Relaxed surfaces of InAlZnO4 (P2/m)

Miller indices refer to the conventional cell with roughly a = 5.7 Å, b = 3.3 Å, c = 8.7 Å, beta = 103.3°. A slab's termination, or an adsorbate's site, needn't be the most stable one. Unless it was free, the lattice is the bulk crystal's, which may come from another functional.

A (001) slab (4 Al, 4 In, 16 O and 4 Zn atoms), relaxed in r2SCAN:
28
Lattice="3.2586 0 0 0 5.7146 0 0 0 29.4214" pbc="T T F"
O 0 0.173 7.163
O 1.629 2.711 7.195
Zn 1.629 4.804 7.441
Al 0 1.906 7.566
O 0 1.956 9.381
O 1.629 4.716 9.457
In 0 5.707 10.446
In 1.629 2.878 10.555
O 1.629 0.955 11.486
O 0 3.824 11.684
Zn 1.629 0.919 13.446
Al 0 3.784 13.556
O 1.629 2.927 13.676
O 0 5.577 13.854
O 0 3.794 15.567
O 1.629 0.729 15.745
Al 0 5.587 15.865
Zn 1.629 2.738 15.975
O 0 5.547 17.737
O 1.629 2.701 17.936
In 1.629 0.779 18.866
In 0 3.663 18.975
O 0 1.7 20.04
O 1.629 4.655 19.965
Al 0 1.75 21.855
Zn 1.629 4.567 21.98
O 1.629 0.945 22.226
O 0 3.483 22.259
